Relaxed point defects in LuGaO3 (P63cm)

Each is one defect in a periodic cell, named by the atoms that it adds and removes. Nearby atoms may have rearranged, and its site needn't be the most stable one. Unless it was free, the lattice is the bulk crystal's, which may come from another functional.

N in place of one O atom (Ga18Lu18NO53, charge +1), loosely relaxed in r2SCAN:
90
Lattice="8.9003 5.1386 0 0 10.2771 0 0 0 11.6142" pbc="T T T"
Lu 2.957 5.159 0.018
Lu 8.897 5.172 0.044
Lu 8.889 8.59 0.164
Lu 8.896 12.042 0.414
Lu 2.947 1.743 0.542
Lu 5.917 3.445 0.473
Lu 5.941 6.876 0.529
Lu 2.968 8.579 0.503
O 7.753 10.271 1.09
O 1.897 3.586 1.309
O 4.76 5.152 1.304
O 2.022 6.721 1.299
O 8.063 6.882 1.333
O 5.043 8.755 1.307
O 1.809 10.286 1.311
O 5.035 11.856 1.302
O 7.978 13.875 1.286
Ga 7.78 10.398 2.912
O 2.942 1.765 2.959
O 5.922 3.446 2.969
O 5.929 6.854 2.968
O 2.961 8.561 2.964
O 8.82 12 2.961
Ga 1.888 3.48 3.231
Ga 4.937 5.148 3.199
Ga 1.95 6.848 3.181
Ga 4.932 8.557 3.184
Ga 1.968 10.299 3.195
Ga 4.904 12.044 3.195
Ga 7.888 13.744 3.182
Ga 7.895 6.959 3.254
N 8.763 8.807 3.377
O 2.951 5.147 3.474
O 8.877 5.17 3.455
O 5.959 10.338 3.474
O 8.379 9.604 4.648
O 1.951 3.242 5.134
O 5.108 5.127 5.081
O 1.869 6.997 5.058
O 4.877 8.412 5.058
O 2.151 10.272 5.063
O 4.87 12.119 5.078
O 7.843 13.53 5.066
O 7.812 6.919 5.156
Lu 2.963 5.121 5.806
Lu 5.905 10.239 5.802
Lu 8.899 15.395 5.784
Lu 5.931 6.818 6.308
Lu 0.065 6.922 6.329
Lu 2.983 8.559 6.273
Lu 2.997 11.977 6.295
Lu 5.935 13.691 6.288
Lu 0.059 3.297 6.389
O 6.901 11.779 7.024
O 0.94 1.478 7.132
O 3.883 3.573 7.108
O 1.095 5.128 7.068
O 7.103 5.103 7.114
O 3.842 6.705 7.097
O 0.922 8.704 7.103
O 6.88 8.73 7.077
O 4.167 10.246 7.078
O 5.927 6.845 8.721
O 0.009 6.884 8.748
O 2.999 11.979 8.744
O 5.944 13.673 8.744
O 2.972 8.579 8.761
O 0.022 3.4 8.854
Ga 1.032 1.659 9.002
Ga 3.966 3.418 9
Ga 6.923 5.13 9.003
Ga 1.013 5.165 8.956
Ga 3.96 6.859 8.999
Ga 1.005 8.585 9.012
Ga 6.893 8.559 8.958
Ga 3.947 10.277 8.994
Ga 6.935 11.99 8.959
O 5.926 10.298 9.23
O 2.978 5.142 9.254
O 8.895 15.406 9.296
O 0.857 5.226 10.816
O 6.91 8.408 10.821
O 6.984 12.168 10.841
O 1.125 1.815 10.859
O 4.01 3.295 10.889
O 6.752 5.178 10.889
O 4.04 7.003 10.888
O 1.082 8.463 10.886
O 3.757 10.299 10.877
Lu 5.884 10.309 11.552

N in place of one O atom (Ga18Lu18NO53, charge +3, atomic moments summing to 1.6 μB), loosely relaxed in r2SCAN:
90
Lattice="8.9003 5.1386 0 0 10.2771 0 0 0 11.6142" pbc="T T T"
Lu 0.006 0.006 0.03
Lu 2.969 5.152 0.009
Lu 0.003 3.414 0.099
Lu 0.011 6.904 0.348
Lu 5.924 3.43 0.435
Lu 5.924 6.855 0.497
Lu 2.973 8.565 0.503
Lu 2.976 11.984 0.528
O 7.787 10.196 1.057
O 4.757 5.112 1.29
O 2.009 6.696 1.308
O 5.064 8.745 1.329
O 1.806 10.277 1.332
O 5.098 11.82 1.306
O 7.965 13.866 1.26
O 1.825 3.563 1.391
O 8.079 6.928 1.399
Ga 7.567 10.653 2.754
O 3.016 12.007 2.939
O 8.777 12.038 2.92
O 5.924 3.428 2.973
O 5.891 6.787 2.953
O 2.963 8.527 2.96
Ga 2.164 3.434 3.208
Ga 4.945 5.107 3.193
Ga 7.78 6.651 3.204
Ga 1.968 6.836 3.169
Ga 4.907 8.512 3.179
Ga 1.99 10.251 3.184
Ga 4.922 12.051 3.207
Ga 7.865 13.717 3.179
O 3.011 5.134 3.475
O 5.946 10.363 3.532
O 8.853 15.358 3.451
N 8.678 9.459 3.869
O 1.86 3.237 5.036
O 1.847 6.961 5.027
O 7.884 7.039 5.013
O 4.886 8.423 5.033
O 8.368 10.035 4.982
O 2.14 10.276 5.03
O 5.13 5.124 5.082
O 4.85 12.139 5.091
O 7.831 13.513 5.078
Lu 2.983 5.129 5.819
Lu 0 10.238 5.783
Lu 5.871 10.267 5.854
Lu 2.967 8.544 6.248
Lu 5.925 6.832 6.281
Lu 0.051 6.913 6.347
Lu 2.987 11.967 6.287
Lu 5.939 13.7 6.302
Lu 0.071 3.282 6.482
O 6.89 11.786 7.048
O 0.938 1.464 7.12
O 3.85 3.559 7.096
O 1.131 5.103 7.075
O 7.119 5.152 7.087
O 3.858 6.711 7.069
O 0.93 8.712 7.086
O 6.894 8.712 7.053
O 4.119 10.24 7.063
O 5.916 6.847 8.709
O 2.997 11.962 8.741
O 5.943 13.693 8.745
O 0.028 6.876 8.753
O 2.975 8.56 8.757
O 0.027 3.373 8.852
Ga 6.882 8.54 8.948
Ga 1.045 1.629 9.005
Ga 3.961 3.412 8.995
Ga 6.929 5.142 8.99
Ga 1.04 5.161 8.954
Ga 3.963 6.856 8.993
Ga 1.015 8.579 9
Ga 3.931 10.26 8.989
Ga 6.931 11.986 8.953
O 3 5.147 9.247
O 5.909 10.267 9.2
O 0.002 10.254 9.281
O 0.878 5.199 10.811
O 6.912 8.376 10.813
O 6.985 12.129 10.825
O 1.148 1.781 10.87
O 3.984 3.275 10.892
O 6.772 5.188 10.884
O 4.036 6.993 10.9
O 1.099 8.465 10.886
O 3.758 10.28 10.885
Lu 5.883 10.274 11.508

N in place of one O atom (Ga18Lu18NO53, atomic moments summing to 0.7 μB), relaxed in r2SCAN:
90
Lattice="8.9003 5.1386 0 0 10.2771 0 0 0 11.6142" pbc="T T T"
Lu 0 3.426 0.31
Lu -0.001 6.849 0.491
Lu 5.936 6.852 0.491
Lu 2.968 8.564 0.484
Lu 2.97 11.99 0.49
Lu 5.934 13.702 0.478
O 2.007 3.569 1.262
O 4.772 5.133 1.286
O 2.063 6.701 1.289
O 8.023 6.755 1.262
O 5.033 8.712 1.29
O 7.773 10.228 1.262
O 1.807 10.278 1.289
O 5.037 11.841 1.285
O 7.995 13.856 1.286
O 2.977 1.72 2.944
O 5.939 6.837 2.943
O 2.967 8.562 2.95
O 8.888 11.991 2.943
O 5.934 13.702 2.949
N 0 3.424 3.109
Ga 1.977 3.421 3.181
Ga 4.951 5.134 3.184
Ga 1.972 6.85 3.182
Ga 7.91 6.852 3.181
Ga 4.948 8.558 3.182
Ga 1.982 10.281 3.182
Ga 7.915 10.277 3.181
Ga 4.946 11.995 3.183
Ga 7.906 13.698 3.185
O 2.973 5.131 3.454
O 8.893 5.134 3.455
O 5.935 10.283 3.454
O 1.911 3.28 5.088
O 5.117 5.138 5.065
O 1.889 6.995 5.059
O 7.819 6.982 5.088
O 4.867 8.414 5.059
O 2.147 10.283 5.059
O 8.071 10.292 5.088
O 4.861 12.14 5.064
O 7.826 13.555 5.066
Lu 2.972 5.137 5.797
Lu 5.933 10.281 5.797
Lu 8.898 15.412 5.797
Lu 0.001 3.426 6.287
Lu 5.935 3.425 6.292
Lu 5.933 6.845 6.293
Lu 2.968 8.564 6.28
Lu 2.974 11.992 6.292
Lu 8.896 11.993 6.293
O 0.904 1.561 7.089
O 3.878 3.578 7.1
O 1.163 5.14 7.088
O 7.095 5.131 7.101
O 3.864 6.706 7.096
O 0.912 8.716 7.095
O 6.835 8.714 7.088
O 4.128 10.269 7.094
O 6.831 11.845 7.101
O 0 6.859 8.75
O 0.001 3.427 8.775
O 5.935 3.427 8.773
O 5.931 6.848 8.75
O 2.968 8.565 8.764
O 2.974 11.989 8.75
Ga 0.997 1.703 8.969
Ga 3.961 3.421 8.992
Ga 0.996 5.15 8.968
Ga 6.917 5.138 8.994
Ga 3.959 6.857 8.992
Ga 0.994 8.56 8.991
Ga 6.911 8.565 8.968
Ga 3.951 10.277 8.99
Ga 6.926 11.997 8.993
O 2.975 5.14 9.268
O 5.931 10.285 9.267
O 8.898 15.411 9.269
O 1.097 1.833 10.842
O 0.832 5.171 10.841
O 6.973 8.41 10.84
O 4.035 3.278 10.875
O 6.756 5.144 10.877
O 4.043 6.997 10.875
O 1.073 8.415 10.875
O 3.786 10.278 10.873
O 7.012 12.131 10.875
Lu 2.969 5.141 11.608
Lu 0.003 10.274 11.609
Lu 5.931 10.277 11.608

N in place of one O atom (Ga18Lu18NO53, charge +2, atomic moments summing to 0.7 μB), loosely relaxed in r2SCAN:
90
Lattice="8.9003 5.1386 0 0 10.2771 0 0 0 11.6142" pbc="T T T"
Lu 8.899 5.148 0.026
Lu 2.956 5.157 0.021
Lu 8.891 8.58 0.102
Lu 5.91 3.436 0.445
Lu 8.893 12.051 0.386
Lu 5.916 6.864 0.501
Lu 2.965 8.574 0.498
Lu 2.943 1.738 0.551
O 7.759 10.235 1.03
O 4.749 5.126 1.292
O 2.011 6.712 1.304
O 5.055 8.749 1.32
O 1.798 10.281 1.328
O 5.045 11.84 1.302
O 7.952 13.887 1.265
O 1.828 3.585 1.365
O 8.077 6.94 1.4
Ga 7.65 10.527 2.797
O 5.887 6.792 2.949
O 8.783 12.034 2.905
O 2.95 1.765 2.957
O 5.91 3.43 2.964
O 2.962 8.545 2.958
Ga 4.911 5.103 3.194
Ga 7.786 6.674 3.21
Ga 1.951 6.839 3.173
Ga 4.907 8.526 3.178
Ga 1.989 10.276 3.194
Ga 4.89 12.05 3.205
Ga 7.86 13.704 3.177
Ga 1.952 3.478 3.26
O 8.86 15.363 3.449
O 2.969 5.134 3.475
O 5.943 10.361 3.497
N 8.824 9.316 3.649
O 8.505 9.91 4.89
O 1.869 6.975 5.035
O 7.88 7.009 5.029
O 4.891 8.414 5.036
O 2.148 10.269 5.049
O 1.949 3.219 5.135
O 5.128 5.12 5.078
O 4.866 12.13 5.09
O 7.831 13.511 5.071
Lu 2.984 5.115 5.818
Lu 0.007 10.227 5.788
Lu 5.902 10.255 5.815
Lu 5.933 6.83 6.281
Lu 0.058 6.877 6.306
Lu 2.973 8.544 6.262
Lu 3.014 11.962 6.309
Lu 5.947 13.69 6.298
Lu 0.098 3.293 6.448
O 6.896 11.776 7.041
O 0.946 1.45 7.131
O 3.884 3.566 7.119
O 1.147 5.115 7.1
O 7.117 5.144 7.09
O 3.868 6.708 7.08
O 0.922 8.683 7.084
O 6.907 8.714 7.054
O 4.158 10.221 7.075
O 5.92 6.848 8.71
O 3.004 11.966 8.747
O 5.955 13.695 8.749
O 0.015 6.874 8.752
O 2.967 8.565 8.76
O 0.031 3.384 8.864
Ga 6.887 8.55 8.945
Ga 1.042 1.635 9.005
Ga 3.97 3.418 9.006
Ga 6.928 5.143 8.993
Ga 1.039 5.17 8.964
Ga 3.963 6.86 8.996
Ga 1.002 8.571 8.998
Ga 3.939 10.262 8.994
Ga 6.935 11.989 8.954
O 5.919 10.28 9.217
O 3.003 5.152 9.263
O 8.896 15.391 9.283
O 0.87 5.224 10.815
O 6.898 8.383 10.81
O 6.973 12.155 10.829
O 1.127 1.791 10.867
O 3.982 3.283 10.895
O 6.762 5.196 10.886
O 4.034 7.005 10.897
O 1.084 8.466 10.886
O 3.742 10.292 10.886
Lu 5.869 10.298 11.521

One interstitial Cu atom (CuGa18Lu18O54, charge +1), relaxed in r2SCAN:
91
Lattice="8.9003 5.1386 0 0 10.2771 0 0 0 11.6142" pbc="T T T"
Lu 2.956 5.151 0.006
Lu 2.96 1.732 0.463
Lu 5.933 3.446 0.471
Lu 5.932 6.858 0.465
Lu 2.958 8.573 0.464
Lu 8.899 8.58 0.491
Lu 8.898 12.001 0.492
O 1.778 10.293 1.242
O 2.062 3.584 1.298
O 4.769 5.154 1.298
O 2.061 6.72 1.297
O 7.987 6.719 1.296
O 5.031 8.722 1.272
O 7.738 10.29 1.3
O 5.03 11.859 1.276
O 7.99 13.863 1.298
O 2.941 1.717 2.939
O 2.94 8.59 2.935
O 0.002 3.436 2.968
O 5.929 3.452 2.962
O 0.002 6.865 2.97
O 5.93 6.853 2.962
Ga 4.99 8.525 3.128
Ga 1.841 10.296 3.094
Ga 4.981 12.058 3.134
Ga 1.969 3.435 3.194
Ga 4.925 5.153 3.184
Ga 1.97 6.874 3.193
Ga 7.896 6.882 3.186
Ga 7.944 10.29 3.191
Ga 7.896 13.698 3.187
O 2.948 5.153 3.472
O 8.847 5.152 3.458
O 5.967 10.29 3.472
Cu 3.877 10.27 4.448
O 4.835 8.474 5.05
O 1.904 3.278 5.082
O 5.103 5.155 5.062
O 1.906 7.031 5.081
O 7.811 7.02 5.067
O 2.057 10.297 5.062
O 8.112 10.29 5.08
O 4.833 12.11 5.052
O 7.813 13.564 5.068
Lu 2.958 5.153 5.801
Lu 8.857 5.153 5.813
Lu 6.036 10.294 5.891
Lu 0.013 3.432 6.3
Lu 5.922 3.445 6.287
Lu 0.013 6.871 6.297
Lu 5.922 6.865 6.289
Lu 2.934 1.765 6.395
Lu 2.935 8.538 6.397
O 0.88 1.565 7.117
O 3.871 3.597 7.107
O 1.164 5.153 7.104
O 7.06 5.155 7.092
O 3.87 6.708 7.109
O 0.88 8.737 7.115
O 6.848 8.703 7.107
O 4.119 10.29 7.106
O 6.85 11.883 7.106
O 2.957 1.736 8.777
O 0 3.443 8.763
O 5.93 3.441 8.762
O 0 6.862 8.763
O 5.929 6.867 8.765
O 2.955 8.571 8.776
Ga 0.97 1.732 9.011
Ga 3.96 3.447 9.007
Ga 0.985 5.152 9.001
Ga 6.902 5.154 8.991
Ga 3.959 6.858 9.009
Ga 0.968 8.571 9.009
Ga 6.931 8.567 9.005
Ga 3.954 10.292 9.005
Ga 6.932 12.019 9.005
O 2.967 5.152 9.276
O 8.876 5.152 9.269
O 5.944 10.294 9.256
O 1.059 1.874 10.877
O 4.038 3.296 10.879
O 0.815 5.151 10.878
O 6.732 5.151 10.869
O 4.034 7.008 10.879
O 1.058 8.431 10.877
O 7.009 8.43 10.875
O 3.793 10.29 10.873
O 7.007 12.153 10.877
Lu 8.874 5.152 11.594
Lu 5.943 10.291 11.6

One interstitial Cu atom (CuGa18Lu18O54, charge +3), loosely relaxed in r2SCAN:
91
Lattice="8.9003 5.1386 0 0 10.2771 0 0 0 11.6142" pbc="T T T"
Lu 2.974 5.136 0.001
Lu 5.961 3.444 0.429
Lu 5.96 6.83 0.425
Lu 2.979 8.554 0.395
Lu 2.978 11.994 0.387
Lu 0.013 3.419 0.491
Lu 0.016 6.853 0.491
O 5.046 8.685 1.233
O 1.808 10.277 1.187
O 5.044 11.867 1.237
O 2.096 3.542 1.303
O 4.79 5.139 1.287
O 2.096 6.722 1.301
O 8.009 6.694 1.302
O 8.012 13.856 1.305
O 7.69 10.275 1.38
O 2.966 8.604 2.927
O 2.969 11.935 2.94
O 0.047 3.417 2.972
O 5.954 3.457 2.974
O 5.954 6.82 2.976
O 0.051 6.852 2.972
Ga 1.843 10.265 3.016
Ga 4.963 8.406 3.055
Ga 4.967 12.149 3.061
Ga 2.001 3.415 3.197
Ga 4.936 5.138 3.171
Ga 2.005 6.858 3.194
Ga 7.93 6.864 3.179
Ga 8.076 10.275 3.199
Ga 7.93 13.684 3.181
O 2.967 5.134 3.464
O 0.021 10.274 3.48
O 5.66 10.277 3.497
Cu 3.981 10.277 4.359
O 4.764 8.497 5.01
O 2.259 10.269 5.007
O 8.047 10.276 5.044
O 4.777 12.069 5.014
O 1.929 3.25 5.077
O 5.117 5.14 5.053
O 1.934 7.024 5.077
O 7.832 6.991 5.054
O 7.834 13.556 5.054
Lu 2.974 5.136 5.793
Lu 8.888 5.136 5.81
Lu 6.05 10.281 5.992
Lu 0.032 3.408 6.279
Lu 5.945 3.445 6.267
Lu 5.95 6.826 6.269
Lu 0.036 6.866 6.279
Lu 2.948 1.776 6.431
Lu 2.949 8.495 6.437
O 0.9 1.539 7.089
O 3.905 3.59 7.099
O 1.162 5.136 7.076
O 7.099 5.134 7.055
O 3.907 6.681 7.099
O 0.9 8.733 7.09
O 6.865 8.667 7.091
O 4.119 10.276 7.082
O 6.869 11.888 7.095
O 0.019 3.424 8.732
O 5.963 6.839 8.743
O 0.023 6.851 8.735
O 5.963 13.716 8.744
O 2.973 1.728 8.768
O 2.973 8.546 8.769
Ga 0.981 1.72 8.999
Ga 3.984 3.452 9
Ga 0.993 5.135 8.995
Ga 6.934 5.137 8.976
Ga 3.985 6.822 9
Ga 6.958 8.54 9.003
Ga 0.983 8.553 9.001
Ga 3.975 10.276 8.985
Ga 6.961 12.014 9.005
O 0.003 10.275 9.239
O 5.967 10.278 9.212
O 2.963 5.137 9.26
O 3.823 10.274 10.844
O 1.058 1.872 10.864
O 4.061 3.298 10.861
O 0.813 5.136 10.893
O 6.764 5.136 10.85
O 4.058 6.973 10.861
O 1.059 8.403 10.868
O 7.039 8.427 10.873
O 7.039 12.125 10.875
Lu 8.891 5.136 11.566
Lu 5.955 10.276 11.572

One interstitial Cu atom (CuGa18Lu18O54, charge -1), loosely relaxed in r2SCAN:
91
Lattice="8.9003 5.1386 0 0 10.2771 0 0 0 11.6142" pbc="T T T"
Lu 0.034 10.291 0.061
Lu 5.936 3.454 0.409
Lu 5.934 6.853 0.443
Lu 8.895 8.578 0.448
Lu 2.968 1.752 0.494
Lu 2.965 8.56 0.505
Lu 8.884 11.998 0.46
O 5.113 11.873 1.101
O 2.017 3.66 1.198
O 4.748 5.139 1.242
O 2.012 6.672 1.229
O 5.083 8.719 1.194
O 7.729 10.288 1.245
O 7.973 6.749 1.269
O 7.961 13.834 1.265
O 1.846 10.287 1.408
Cu 4.922 10.329 2.319
O 2.95 2.076 2.888
O 0.043 3.411 2.921
O 5.88 3.464 2.93
O 5.912 6.754 2.924
O 3.046 8.268 2.92
O 8.882 11.987 2.925
Ga 1.911 3.55 3.164
Ga 4.911 5.132 3.161
Ga 1.911 6.813 3.174
Ga 7.881 6.847 3.182
Ga 8.02 10.221 3.18
Ga 2.733 10.289 3.163
Ga 7.873 13.716 3.178
Ga 4.935 8.3 3.339
Ga 4.771 12.272 3.332
O 8.601 5.139 3.474
O 2.947 5.17 3.45
O 6.342 9.621 3.595
O 2.163 10.29 4.959
O 1.896 3.319 5.088
O 5.101 5.125 5.064
O 1.872 6.992 5.084
O 7.799 7.066 5.071
O 8.196 10.332 5.099
O 7.793 13.502 5.07
O 4.796 8.331 5.187
O 4.894 12.151 5.166
Lu 0 0.012 5.683
Lu 5.968 10.224 5.74
Lu 2.961 5.154 5.805
Lu 2.948 1.717 6.297
Lu 0.021 3.432 6.279
Lu 5.937 6.832 6.326
Lu 0.011 6.874 6.301
Lu 2.934 8.561 6.309
Lu 5.955 13.712 6.33
O 0.898 1.542 7.07
O 3.865 3.582 7.099
O 1.176 5.146 7.112
O 7.14 5.143 7.082
O 3.853 6.691 7.121
O 6.844 8.716 7.078
O 0.885 8.776 7.078
O 4.117 10.276 7.072
O 6.835 11.82 7.085
O 2.956 1.719 8.729
O 0.015 3.41 8.734
O 5.943 3.454 8.741
O 5.939 6.844 8.738
O 0.025 6.893 8.73
O 2.948 8.568 8.739
Ga 6.943 8.55 8.948
Ga 6.946 12.012 8.94
Ga 0.991 1.705 8.978
Ga 3.949 3.434 8.974
Ga 6.956 5.15 8.977
Ga 0.985 5.153 8.97
Ga 3.947 6.863 8.988
Ga 0.987 8.595 8.986
Ga 3.932 10.281 8.962
O 5.936 10.274 9.197
O 0.011 0.015 9.285
O 2.961 5.151 9.257
O 4.03 3.289 10.832
O 0.774 5.159 10.816
O 7.027 8.4 10.807
O 3.776 10.28 10.839
O 7.042 12.161 10.788
O 1.093 1.847 10.87
O 6.79 5.163 10.852
O 4.04 7.024 10.85
O 1.087 8.453 10.879
Lu 5.977 10.285 11.435
Lu 2.941 5.157 11.563

One interstitial Cu atom (CuGa18Lu18O54, atomic moments summing to 0.7 μB), loosely relaxed in r2SCAN:
91
Lattice="8.9003 5.1386 0 0 10.2771 0 0 0 11.6142" pbc="T T T"
Lu 2.957 5.152 0
Lu 2.958 1.737 0.473
Lu 5.93 3.448 0.477
Lu 5.93 6.858 0.473
Lu 2.957 8.569 0.473
Lu 8.897 8.58 0.492
Lu 8.899 12 0.494
O 1.776 10.292 1.229
O 2.056 3.597 1.281
O 4.766 5.153 1.29
O 2.057 6.709 1.28
O 7.988 6.718 1.289
O 5.032 8.723 1.261
O 7.742 10.29 1.285
O 5.03 11.859 1.265
O 7.99 13.864 1.289
O 2.924 1.74 2.928
O 2.926 8.571 2.928
O 0.004 3.439 2.965
O 5.929 3.452 2.963
O 0.004 6.866 2.967
O 5.93 6.854 2.961
Ga 4.986 8.535 3.131
Ga 1.844 10.297 3.092
Ga 4.978 12.047 3.137
Ga 1.968 3.439 3.191
Ga 4.925 5.153 3.184
Ga 1.969 6.872 3.19
Ga 7.896 6.886 3.187
Ga 7.95 10.292 3.192
Ga 7.896 13.696 3.188
O 2.948 5.154 3.472
O 8.845 5.154 3.46
O 6.001 10.291 3.476
Cu 3.865 10.271 4.404
O 1.902 3.279 5.091
O 5.104 5.154 5.07
O 1.903 7.027 5.091
O 7.814 7.022 5.075
O 4.836 8.468 5.072
O 2.057 10.295 5.089
O 8.127 10.289 5.094
O 4.834 12.115 5.073
O 7.815 13.56 5.076
Lu 2.957 5.152 5.799
Lu 8.856 5.152 5.812
Lu 6.036 10.294 5.876
Lu 0.015 3.433 6.305
Lu 5.924 3.445 6.289
Lu 0.015 6.869 6.302
Lu 5.923 6.864 6.291
Lu 2.935 1.76 6.391
Lu 2.935 8.541 6.393
O 0.878 1.564 7.118
O 3.87 3.599 7.106
O 1.169 5.153 7.107
O 7.063 5.155 7.094
O 3.87 6.705 7.109
O 0.878 8.739 7.116
O 6.847 8.707 7.106
O 4.125 10.29 7.108
O 6.848 11.878 7.107
O 2.956 1.735 8.775
O 5.929 3.439 8.761
O 0 6.861 8.763
O 5.929 6.868 8.764
O 2.955 8.57 8.774
O 8.899 8.581 8.763
Ga 0.97 1.732 9.01
Ga 3.959 3.447 9.007
Ga 0.985 5.151 9
Ga 6.901 5.153 8.992
Ga 3.959 6.857 9.008
Ga 0.968 8.571 9.009
Ga 6.93 8.568 9.005
Ga 3.954 10.291 9.006
Ga 6.932 12.017 9.006
O 2.967 5.152 9.279
O 8.875 5.152 9.274
O 5.944 10.293 9.261
O 1.06 1.875 10.878
O 4.04 3.292 10.879
O 0.811 5.152 10.876
O 6.729 5.153 10.871
O 4.038 7.011 10.879
O 1.059 8.43 10.878
O 7.009 8.425 10.876
O 3.788 10.291 10.876
O 7.009 12.158 10.878
Lu 8.873 5.153 11.593
Lu 5.942 10.291 11.602

One interstitial Cu atom (CuGa18Lu18O54, charge +2, atomic moments summing to 1 μB), loosely relaxed in r2SCAN:
91
Lattice="8.9003 5.1386 0 0 10.2771 0 0 0 11.6142" pbc="T T T"
Lu 2.969 5.136 0
Lu 2.978 1.72 0.419
Lu 5.956 3.442 0.44
Lu 5.957 6.832 0.44
Lu 2.978 8.551 0.42
Lu 0.012 3.424 0.489
Lu 0.012 6.848 0.488
O 5.049 8.69 1.245
O 1.806 10.275 1.206
O 5.047 11.86 1.245
O 2.084 3.554 1.294
O 4.786 5.137 1.284
O 2.083 6.716 1.292
O 8.012 6.695 1.292
O 7.709 10.275 1.34
O 8.013 13.855 1.293
O 2.968 8.594 2.93
O 2.969 11.95 2.935
O 0.027 3.421 2.966
O 5.957 3.454 2.959
O 0.028 6.849 2.967
O 5.957 6.818 2.961
Ga 1.857 10.272 3.046
Ga 4.984 8.436 3.082
Ga 4.984 12.114 3.082
Ga 1.993 3.415 3.184
Ga 4.938 5.136 3.169
Ga 1.993 6.856 3.183
Ga 7.927 6.862 3.174
Ga 7.995 10.274 3.19
Ga 7.926 13.686 3.174
O 2.966 5.135 3.462
O 0.002 10.274 3.47
O 5.787 10.276 3.497
Cu 3.982 10.276 4.383
O 5.115 5.137 5.049
O 4.795 8.473 5.024
O 2.211 10.273 5.018
O 8.08 10.275 5.05
O 4.798 12.082 5.025
O 1.925 3.254 5.069
O 1.925 7.021 5.069
O 7.833 6.997 5.052
O 7.834 13.553 5.051
Lu 2.972 5.137 5.791
Lu 8.89 5.136 5.806
Lu 6.066 10.276 5.958
Lu 0.033 3.412 6.282
Lu 5.945 3.442 6.272
Lu 5.945 6.831 6.272
Lu 0.033 6.862 6.281
Lu 2.95 1.774 6.415
Lu 2.95 8.499 6.415
O 0.902 1.544 7.092
O 3.897 3.59 7.099
O 1.167 5.138 7.08
O 7.096 5.136 7.063
O 3.897 6.682 7.1
O 0.903 8.727 7.092
O 6.867 8.67 7.092
O 4.127 10.275 7.081
O 6.868 11.881 7.093
O 0.017 3.424 8.738
O 5.956 6.843 8.748
O 0.017 6.851 8.739
O 5.955 13.71 8.748
O 2.976 1.724 8.767
O 2.976 8.551 8.767
Ga 0.988 1.72 8.997
Ga 3.98 3.444 8.998
Ga 0.992 5.138 8.99
Ga 6.933 5.137 8.971
Ga 3.98 6.83 8.999
Ga 6.953 8.542 8.999
Ga 0.988 8.555 8.996
Ga 3.972 10.276 8.986
Ga 6.953 12.01 8.999
O 0.005 10.277 9.245
O 5.964 10.276 9.222
O 2.966 5.138 9.265
O 6.763 5.137 10.849
O 1.066 1.867 10.864
O 4.057 3.292 10.863
O 0.814 5.136 10.878
O 4.058 6.98 10.864
O 1.067 8.406 10.864
O 7.032 8.419 10.869
O 3.817 10.274 10.851
O 7.032 12.132 10.869
Lu 8.895 5.137 11.571
Lu 5.955 10.276 11.575

One interstitial F atom (FGa18Lu18O54, charge -1), loosely relaxed in r2SCAN:
91
Lattice="8.9003 5.1386 0 0 10.2771 0 0 0 11.6142" pbc="T T T"
Lu 0.011 3.436 0.438
Lu 0.01 6.845 0.438
Lu 2.969 1.738 0.499
Lu 5.944 6.858 0.478
Lu 2.969 8.539 0.499
Lu 5.946 13.699 0.475
O 2.041 3.642 1.208
O 2.04 6.636 1.207
O 7.792 10.278 1.228
O 4.78 5.139 1.26
O 8.018 6.711 1.258
O 5.042 8.719 1.283
O 1.837 10.278 1.283
O 5.042 11.837 1.283
O 8.017 13.846 1.261
O 2.88 1.895 2.871
O 0.024 3.426 2.923
O 0.023 6.85 2.924
O 5.959 6.841 2.921
O 2.88 8.385 2.873
O 5.957 13.711 2.922
Ga 1.964 3.479 3.146
Ga 1.965 6.8 3.145
Ga 4.973 5.14 3.158
Ga 7.927 6.855 3.16
Ga 4.95 8.601 3.171
Ga 2.042 10.277 3.171
Ga 8.02 10.276 3.169
Ga 4.944 11.958 3.17
Ga 7.926 13.699 3.161
O 2.983 5.139 3.437
O 8.896 5.138 3.43
F 3.981 10.278 3.476
O 6.205 10.27 3.457
O 5.133 5.139 5.042
O 7.846 7.01 5.045
O 4.899 8.389 5.046
O 4.9 12.165 5.045
O 7.846 13.547 5.046
O 1.901 3.306 5.062
O 1.9 6.974 5.061
O 2.086 10.278 5.07
O 8.199 10.278 5.09
Lu 5.986 10.277 5.731
Lu 2.986 5.14 5.777
Lu 8.899 5.14 5.77
Lu 2.983 8.567 6.246
Lu 2.982 11.988 6.247
Lu 0.031 3.427 6.283
Lu 0.031 6.852 6.284
Lu 5.952 6.855 6.27
Lu 5.952 13.701 6.27
O 0.924 1.555 7.083
O 3.89 3.569 7.076
O 1.199 5.14 7.101
O 7.107 5.139 7.084
O 3.889 6.71 7.076
O 0.924 8.724 7.082
O 6.852 8.721 7.074
O 4.154 10.278 7.056
O 6.852 11.835 7.074
O 0.01 3.417 8.742
O 0.009 6.865 8.74
O 5.954 6.853 8.737
O 2.987 8.57 8.731
O 2.988 11.988 8.73
O 5.953 13.705 8.736
Ga 1.012 1.711 8.969
Ga 3.98 3.415 8.968
Ga 1.003 5.141 8.961
Ga 6.934 5.14 8.976
Ga 3.98 6.865 8.968
Ga 1.011 8.57 8.969
Ga 6.935 8.565 8.966
Ga 3.967 10.279 8.969
Ga 6.935 11.993 8.967
O 3.003 5.141 9.24
O 0.011 10.28 9.255
O 5.946 10.28 9.251
O 1.095 1.85 10.846
O 4.065 3.264 10.847
O 0.824 5.14 10.807
O 4.066 7.013 10.846
O 1.096 8.428 10.846
O 7.002 8.413 10.844
O 7.003 12.141 10.845
O 6.768 5.141 10.857
O 3.792 10.278 10.858
Lu 2.981 5.139 11.556
Lu 0.023 10.276 11.596
Lu 5.941 10.278 11.602
